Relaxed surfaces of Ti2CdN (P63/mmc)

Miller indices refer to the conventional cell with roughly a = 3.1 Å, c = 14.3 Å. A slab's termination, or an adsorbate's site, needn't be the most stable one. Unless it was free, the lattice is the bulk crystal's, which may come from another functional.

A (0001) slab with Cd beyond the crystal's formula (Cd3N2Ti4), relaxed in r2SCAN:
9
Lattice="3.0579 0 0 -1.529 2.6482 0 0 0 28.782" pbc="T T F"
Cd 0 1.765 7.344
Ti 1.529 0.883 9.757
N 0 0 10.858
Ti 0 1.765 11.952
Cd 1.529 0.883 14.391
Ti 0 1.765 16.83
N 0 0 17.924
Ti 1.529 0.883 19.025
Cd 0 1.765 21.438
